Relaxed structures from a DFT study of an O vacancy near the interface of amorphous Al2O3 on amorphous In3GaZn2O8

They can include metastable forms and reference structures, such as a clean host or a free molecule. Learned potentials proposed many of the starting structures, and made any amorphous part.

A periodic cell (Al104Ga20In60O315Zn40, charge +1, net moment 1 μB), relaxed in HSE06:
539
Lattice="11 11 0 -11 11 0 0 0 26.1985" pbc="T T T"
O -3.46 9.439 0.236
O 7.558 9.499 0.238
O 0.362 10.055 0.203
O 0.35 21.06 0.189
In -2.724 3.526 0.388
In -2.796 14.534 0.47
In 2.613 3.741 0.632
O -5.467 7.139 0.609
O 5.526 7.214 0.588
In 2.607 14.737 0.677
Zn -4.03 11.212 0.793
Zn -7.395 11.33 0.77
Zn 3.634 11.336 0.776
Zn 6.954 11.26 0.803
O -1.737 5.175 1.017
O -1.727 16.157 1.036
Ga -5.247 16.348 1.046
Ga -5.249 5.269 1.065
In 3.461 7.471 1.1
O 1.316 7.701 1.134
In -1.612 9.07 1.086
O -4.982 14.146 1.105
O 6.002 14.201 1.144
In 3.462 18.445 1.093
O 1.305 18.712 1.136
In -1.605 20.092 1.078
O 3.892 5.215 1.398
In 0.131 5.984 1.427
O 3.878 16.209 1.436
In 0.128 16.993 1.44
Zn 0.083 2.405 1.605
Zn 0.062 13.409 1.618
O -1.791 2.259 1.705
O -7.718 9.658 1.732
O 3.282 9.667 1.747
O -1.81 13.243 1.715
Zn -9.657 9.702 1.949
O -7.687 13.026 1.897
O 3.311 13.026 1.927
Zn 1.344 9.715 1.955
O 1.074 3.97 2.262
O 1.058 14.967 2.275
O -1.522 7.476 2.408
O -5.116 11.114 2.405
O 5.873 11.136 2.418
O -1.521 18.492 2.398
O -2.128 10.49 2.568
O 8.876 10.498 2.576
O -10.114 11.786 2.567
O 0.873 11.791 2.574
Zn -2.512 5.716 2.727
O -4.445 16.673 2.734
Zn -2.503 16.733 2.737
O -4.45 5.662 2.759
In -5.619 13.105 2.76
In 5.373 13.129 2.78
O 3.924 7.246 3.146
O -7.094 7.259 3.146
Zn 4.13 5.15 3.413
Zn 4.136 16.172 3.44
Zn -2.109 2.695 3.542
Ga -0.662 11.072 3.507
Ga 10.347 11.082 3.5
Ga -8.629 12.532 3.472
Ga 2.357 12.527 3.486
O 0.59 6.484 3.609
In -6.736 9.421 3.578
O 0.265 9.43 3.635
In 4.263 9.427 3.589
Zn -2.107 13.69 3.558
O 0.577 17.487 3.613
O 0.266 20.433 3.636
O -1.54 4.48 4.023
O -3.824 12.94 3.951
O 7.176 12.952 3.956
O -1.548 15.478 4.026
Ga -0.779 7.717 4.116
O -6.24 14.488 4.148
Ga -0.788 18.73 4.113
O -4.856 8.919 4.186
O 6.147 8.924 4.178
In -3.735 10.687 4.159
In 7.266 10.695 4.156
O 4.751 14.503 4.184
In 0.665 4.416 4.309
Zn 2.332 7.08 4.306
O -7.447 11.338 4.272
O 3.528 11.329 4.293
In 0.659 15.419 4.322
Zn 2.319 18.09 4.307
O -0.951 1.463 4.62
In -4.545 6.895 4.593
In 6.439 6.898 4.583
O -0.952 12.458 4.625
O 2.687 5.244 4.83
O 2.673 16.256 4.844
O 1.784 2.563 4.883
O 1.779 13.569 4.894
O -2.441 7.13 5.001
O -2.451 18.127 4.988
O -8.058 8.691 5.233
O 2.949 8.682 5.231
Zn 1.194 9.48 5.392
Zn 1.184 20.479 5.398
O -2.177 10.162 5.599
O 8.817 10.16 5.601
In -4.689 13.876 5.609
In 6.315 13.878 5.623
O -4.126 4.99 5.687
O -4.14 15.989 5.672
O -0.149 8.088 5.891
O -0.162 19.089 5.893
Zn -6.664 11.501 6.042
O -4.645 11.487 5.997
Zn 4.331 11.501 6.05
O 6.349 11.486 5.995
In -2.022 4.961 6.061
In -2.036 15.965 6.06
In 3.101 3.884 6.248
In 3.112 14.883 6.244
O 0.133 4.849 6.283
O -5.834 6.926 6.257
O 5.174 6.935 6.263
O 0.113 15.85 6.29
Zn 1.162 1.582 6.525
In -1.847 12.035 6.497
In 9.158 12.034 6.491
Zn 1.161 12.589 6.539
O -6.486 13.392 6.6
O 4.514 13.387 6.612
O -2.885 2.934 6.754
In -2.105 8.395 6.84
O -2.891 13.939 6.754
In -2.119 19.395 6.838
O -9.846 10.648 6.882
O 1.164 10.653 6.875
Zn 0.381 6.567 7.069
In -7.109 8.239 7.12
In 3.895 8.243 7.127
Zn 0.371 17.567 7.07
Zn -5.138 5.464 7.312
Zn -5.14 16.463 7.307
O -0.404 2.044 7.484
O -0.409 13.04 7.497
O -1.643 6.397 7.639
O -6.676 10.272 7.594
O 4.323 10.273 7.602
O -1.659 17.402 7.639
O 2.125 2.804 7.764
O 2.119 13.822 7.773
O 1.792 7.754 7.865
O 1.78 18.747 7.872
O -3.819 8.73 7.96
O 7.18 8.73 7.975
In -4.552 10.745 8.003
In 6.447 10.746 8.004
O 4.164 4.706 8.073
O 4.166 15.706 8.076
Ga 0.932 9.46 8.224
Ga 0.927 20.455 8.233
O 8.366 11.548 8.409
O -2.636 11.552 8.419
In -6.991 13.513 8.697
In 4.005 13.515 8.703
O -0.816 9.115 8.773
O -0.82 20.12 8.796
O -4.183 4.813 8.921
O -5.042 12.705 8.93
O 5.956 12.705 8.932
In -3.225 13.773 8.855
In 7.777 13.767 8.852
O -4.187 15.816 8.918
In 0.359 2.99 9.114
In 0.35 13.996 9.123
Zn -2.369 5.583 9.25
O -6.622 7.999 9.21
O 4.383 8.006 9.22
Zn -2.375 16.589 9.253
O -1.572 3.828 9.722
O -1.58 14.836 9.742
Zn 2.243 7.51 9.821
O -9.169 9.624 9.84
O 1.828 9.63 9.837
In -7.035 10.069 9.844
In 3.964 10.079 9.849
Zn 2.239 18.494 9.827
In -4.451 8.124 9.851
In 6.549 8.132 9.872
In 4.783 5.218 10.036
O -7.701 12.028 9.968
O 3.284 12.034 9.971
In 4.784 16.215 10.04
O -4.924 10.15 10.174
O 6.074 10.16 10.179
In -1.752 11.107 10.225
In 9.261 11.091 10.208
O -0.107 1.283 10.329
Ga -0.876 8.059 10.334
O -0.116 12.292 10.344
O 1.775 3.777 10.395
O -2.518 7.19 10.404
O 1.742 14.776 10.43
O -2.519 18.186 10.421
Ga -0.875 19.053 10.354
O 0.495 6.918 10.64
Zn -9.449 11.431 10.659
Zn 1.539 11.432 10.665
O -6.419 14.265 10.705
O 4.57 14.265 10.708
O 0.495 17.915 10.669
Zn -5.069 12.654 10.926
O -3.048 12.7 10.913
Zn 5.938 12.651 10.926
O 7.96 12.682 10.896
O 3.177 6.323 11.049
O -5.02 6.507 11.132
O 5.98 6.498 11.142
O 3.173 17.311 11.059
O -1.186 9.517 11.518
O -1.182 20.514 11.533
Ga -8.049 13.835 11.568
Ga 2.944 13.833 11.576
In -1.809 2.986 11.889
In 1.376 5.342 11.852
In -1.816 13.994 11.921
In 1.363 16.337 11.893
O -7.293 9.52 12.009
O 3.71 9.532 12.013
Zn -3.169 6.424 12.157
Zn -3.173 17.421 12.173
In -6.542 7.47 12.29
In 4.455 7.479 12.288
O -8.903 12.361 12.298
O 2.09 12.355 12.308
O -0.182 4.008 12.451
O -0.222 15.039 12.524
O -3.054 4.565 12.64
O -4.802 8.535 12.737
O 6.202 8.541 12.723
O -5.663 12.209 12.688
O 5.338 12.224 12.689
O -3.049 15.578 12.719
O 2.878 4.157 12.841
Zn -5.501 10.321 12.777
Zn 5.503 10.334 12.783
O 2.868 15.146 12.86
O -0.983 1.419 13.306
Ga -1.096 8.974 13.303
O -0.984 12.423 13.318
Ga -1.1 19.972 13.315
O -2.326 7.597 13.512
O -2.33 18.593 13.527
Ga 0.838 1.46 13.592
In -8.558 9.431 13.65
Ga 0.839 12.463 13.61
O 0.607 8.396 13.74
In 2.45 9.454 13.657
O 0.592 19.385 13.78
O 0.864 5.685 14.016
O 3.391 7.534 14.01
O 3.389 18.524 14.01
O 0.863 16.679 14.07
Al -0.056 4.228 14.176
Ga -5.108 12.992 14.221
Ga 5.894 13.046 14.202
Al -3.503 4.22 14.305
O -5.378 14.842 14.283
O 5.664 14.889 14.254
Al -3.59 15.198 14.34
Al -0.058 15.227 14.255
Zn 3.801 4.463 14.398
Zn 3.83 15.471 14.392
O -9.662 10.958 14.54
O -3.307 13.42 14.488
O 7.7 13.424 14.461
In -3.889 8.53 14.599
In 7.107 8.533 14.592
O 1.337 10.964 14.562
O 0.935 2.891 14.743
O -4.65 10.485 14.679
O 6.342 10.473 14.677
O -1.587 9.945 14.824
O 9.397 9.944 14.832
O 0.939 13.88 14.771
Al 0.732 7.104 14.953
Al 0.716 18.1 15
O -1.55 4.484 15.099
In -1.846 12.089 15.222
In 9.142 12.097 15.209
O -1.485 15.44 15.316
O -3.727 5.698 15.378
O -3.729 16.648 15.444
O -7.952 9.386 15.721
O 3.044 9.387 15.73
O 4.033 5.777 15.92
O -0.808 7.271 15.864
Al -7.375 7.639 15.852
Al 3.618 7.639 15.85
O -5.389 7.69 15.949
O 5.61 7.68 15.947
O 5.249 12.592 15.93
O 4.039 16.782 15.914
O -0.825 18.257 15.915
Al -2.04 5.987 15.969
O -5.753 12.57 15.952
Al -2.063 16.981 16.078
O 1.905 6.892 16.22
Al -9.202 10.528 16.242
O 1.912 17.899 16.246
O 2.997 3.535 16.287
Al -1.246 8.977 16.303
Al 1.806 10.538 16.263
Al -4.846 11.068 16.306
Al 6.143 11.089 16.29
O 3.016 14.541 16.286
Al -1.262 19.977 16.311
Al -5.245 5.869 16.402
Al 5.736 5.868 16.448
Al 1.21 2.652 16.507
Al 1.227 13.647 16.535
O -2.934 8.484 16.62
O 8.053 8.468 16.623
O -0.624 2.084 16.686
Al 2.363 5.207 16.702
O -0.611 13.055 16.713
Al 2.38 16.205 16.704
O -3.163 11.405 16.792
O 7.825 11.421 16.787
O 0.273 9.736 16.942
O -8.981 12.139 16.87
O 2.068 12.149 16.878
O 0.266 20.731 16.927
O 0.646 4.337 17.038
Al -6.479 13.871 16.956
Al 4.544 13.889 16.954
O 0.667 15.336 17.049
O 5.73 15.204 17.234
Al -1.249 14.627 17.295
O -5.313 15.199 17.279
Al -1.231 3.62 17.36
O -5.508 9.854 17.398
O 5.47 9.879 17.379
Al -4.473 8.284 17.491
Al 6.498 8.319 17.473
O -2.11 5.206 17.56
O -2.155 16.206 17.686
O -2.986 13.911 17.792
O 8.037 13.925 17.809
O -7.155 7.769 17.87
O 3.844 7.78 17.863
O -4.39 6.432 17.97
O -4.424 17.453 18.012
Al -3.738 4.491 18.113
O -8.432 10.264 18.213
O 2.568 10.286 18.233
Al -3.791 15.442 18.179
Al -6.931 9.424 18.326
Al 4.062 9.438 18.331
Al -3.084 12.259 18.328
Al 7.909 12.271 18.329
O -6.844 12.996 18.424
O 2.534 5.332 18.453
O 4.198 13.064 18.451
O 2.541 16.321 18.458
Al 0.818 9.65 18.681
Al -8.511 12.124 18.695
Al 2.542 12.164 18.706
Al 0.812 20.639 18.661
O 1.416 2.595 18.788
O 1.421 13.595 18.787
Al 2.696 6.994 18.945
Al 2.68 17.987 18.934
Al 1.074 15.397 19.046
Al 1.087 4.398 19.066
O -4.546 11.631 19.137
O -0.812 14.52 19.134
O -0.805 3.533 19.165
O 1.32 8.034 19.178
O -4.187 8.572 19.246
O 6.816 8.653 19.218
O 6.456 11.671 19.153
O 1.301 19.026 19.158
O -0.859 9.127 19.296
O 9.318 11.925 19.349
O -0.874 20.122 19.272
O -1.698 11.925 19.374
O 0.023 16.792 19.428
Al -0.13 1.892 19.519
O 0.039 5.79 19.46
O -10.232 11.236 19.544
Al -0.132 12.888 19.514
O 0.751 11.236 19.567
Al -3.795 6.838 19.691
Al -3.806 17.961 19.669
O -3.513 4.793 19.867
Al -1.573 5.078 19.939
Al -0.346 7.475 19.922
Al -5.986 12.498 19.906
Al -1.584 16.059 19.878
Al -0.362 18.467 19.894
O -2.085 6.848 20.042
Al 5.062 12.617 19.963
O -3.611 15.672 19.952
O -2.117 17.819 20.011
O -6.48 9.429 20.131
O 4.507 9.436 20.126
Al 9.462 10.401 20.248
Al -4.625 10.023 20.277
Al 6.354 10.094 20.275
Al -1.525 10.402 20.273
O -7.678 11.87 20.393
O 3.328 11.953 20.4
O 3.461 6.82 20.529
O 3.408 17.828 20.535
O 1.856 4.332 20.883
O -5.084 6.439 20.87
O 5.971 6.567 20.896
O 1.794 15.357 20.895
O 5.905 13.9 20.958
O -3.046 10.261 21.081
O 7.952 10.276 21.051
O 0.437 1.94 21.253
Al -6.2 7.801 21.275
Al 4.791 7.884 21.288
O 0.422 12.944 21.264
Al 6.123 15.689 21.316
O -5.404 11.537 21.367
O 5.549 11.452 21.372
Al -4.827 15.876 21.366
O -8.975 9.829 21.527
O 2.066 9.873 21.547
Al -7.278 10.468 21.474
Al 3.771 10.565 21.47
Al -10.072 11.226 21.455
Al 0.933 11.232 21.466
O -1.166 4.666 21.619
Al 2.962 5.522 21.599
O 0.141 7.464 21.636
O -1.188 15.677 21.582
Al 2.917 16.53 21.615
O 0.109 18.463 21.61
O 10.385 10.45 21.728
O -0.609 10.448 21.756
O -4.873 8.846 21.924
O 6.114 8.913 21.963
Al 1.368 3.13 22.07
O 4.437 4.561 22.106
Al 1.342 14.139 22.082
O 4.331 15.611 22.186
Al 6.493 12.752 22.297
Al 1.685 8.191 22.388
Al 1.657 19.178 22.375
Al 0.106 5.779 22.509
Al -4.384 12.475 22.509
Al 0.083 16.788 22.47
O -7.4 8.3 22.574
O 3.591 8.304 22.588
Al -3.464 9.552 22.642
Al 7.525 9.649 22.637
O -2.811 13.283 22.739
O 8.157 13.334 22.686
O -3.829 4.885 22.822
O 1.896 6.314 22.762
O 1.855 17.337 22.777
O -3.82 15.92 22.871
Al -2.181 4.137 22.973
O -8.221 13.461 22.979
O 2.73 13.477 23.022
Al -2.146 15.236 23.001
O 0.633 4.068 23.321
O -7.041 10.93 23.253
O 3.966 10.972 23.276
O 0.583 15.086 23.323
O 8.935 8.934 23.438
Al -0.575 10.015 23.44
O -9.978 11.462 23.398
O 1.014 11.455 23.435
Al -0.59 21.014 23.413
O -2.044 8.909 23.464
Al -6.819 14.417 23.474
Al 4.123 14.454 23.518
O -4.088 10.985 23.561
O 7.01 11.136 23.558
O -5.385 13.41 23.648
O -1.203 5.903 23.748
O 5.568 13.441 23.679
O -1.258 16.922 23.7
O 0.708 19.833 23.845
O 0.726 8.83 23.86
Al -8.352 11.905 23.853
Al 2.641 11.91 23.879
O 4.958 6.428 24.043
O -6.044 6.395 24.071
Al -4.483 5.754 24.235
Al -6.928 7.846 24.201
Al 4.108 7.91 24.209
Al 8.538 12.534 24.246
Al 5.391 10.831 24.327
Al -2.276 12.689 24.341
Al -4.481 16.811 24.281
Al -1.789 7.386 24.409
Al -5.67 10.711 24.36
Al -1.803 18.419 24.385
O 9.828 11.339 24.54
O -1.652 3.373 24.593
O -1.158 11.344 24.582
O -1.64 14.431 24.621
O -3.492 7.122 24.815
O -5.701 9.034 24.833
O 5.344 9.123 24.796
O -3.493 18.177 24.832
Al 0.085 3.825 24.954
Al 0.109 14.843 24.982
Al 0.535 0.59 25.334
O 2.785 8.038 25.344
O -6.965 14.377 25.26
O 3.999 14.406 25.303
O 2.755 18.997 25.334
Al 0.554 11.585 25.364
O -8.641 11.604 25.522
O -4.411 4.613 25.582
Al 0.986 8.407 25.622
O 2.361 11.629 25.554
O -3.517 12.801 25.613
O 7.46 12.81 25.641
Al -5.316 13.528 25.573
Al 5.684 13.608 25.582
O -4.388 15.697 25.636
Al 0.971 19.403 25.613
O 0.459 2.305 25.84
O -0.777 7.79 25.782
Al -4.498 8.187 25.827
Al 6.509 8.269 25.821
O -5.817 11.732 25.799
O 5.187 11.782 25.814
O 0.432 13.308 25.849
O -0.786 18.789 25.762
O 1.037 4.912 25.967
O 1.049 15.929 25.985
